Relaxed structures from a DFT study of a free-standing 0.5 nm thick (100) film of TaP (I41md); 3 atomic layers

They can include metastable forms, forms that only their symmetry keeps from distorting, and reference structures, such as a clean host or a free molecule. Many lattices were held, and may come from another functional.

A film (6 P and 6 Ta atoms), relaxed in PBEsol:
12
Lattice="3.3248 0 0 0 11.3964 0 0 0 18.3" pbc="T T F"
Ta 1.662 2.732 7.531
P 0 4.578 7.474
Ta 0 0.269 7.574
P 1.662 7.519 7.619
P 0 2.02 9.15
Ta 1.662 5.573 9.15
Ta 0 8.555 9.15
P 1.662 10.592 9.15
Ta 0 0.269 10.726
P 1.662 7.519 10.681
Ta 1.662 2.732 10.769
P 0 4.578 10.826

A film (6 P and 6 Ta atoms), relaxed in r2SCAN:
12
Lattice="3.3248 0 0 0 11.3964 0 0 0 18.3" pbc="T T F"
P 0 4.575 7.445
Ta 0 0.286 7.545
Ta 1.662 2.725 7.518
P 1.662 7.517 7.588
P 0 2.003 9.15
Ta 1.662 5.598 9.15
Ta 0 8.539 9.15
P 1.662 10.59 9.15
P 1.662 7.517 10.712
Ta 0 0.286 10.755
Ta 1.662 2.725 10.782
P 0 4.575 10.855

A film (6 P and 6 Ta atoms, net moment 1.2 μB), relaxed in r2SCAN:
12
Lattice="3.3248 0 0 0 11.3964 0 0 0 18.3" pbc="T T F"
Ta 0 0.254 7.532
Ta 1.662 2.753 7.543
P 0 4.584 7.455
P 1.662 7.526 7.577
P 0 1.969 9.15
Ta 1.662 5.612 9.15
Ta 0 8.542 9.15
P 1.662 10.578 9.15
P 1.662 7.526 10.723
Ta 0 0.254 10.768
Ta 1.662 2.753 10.757
P 0 4.584 10.845
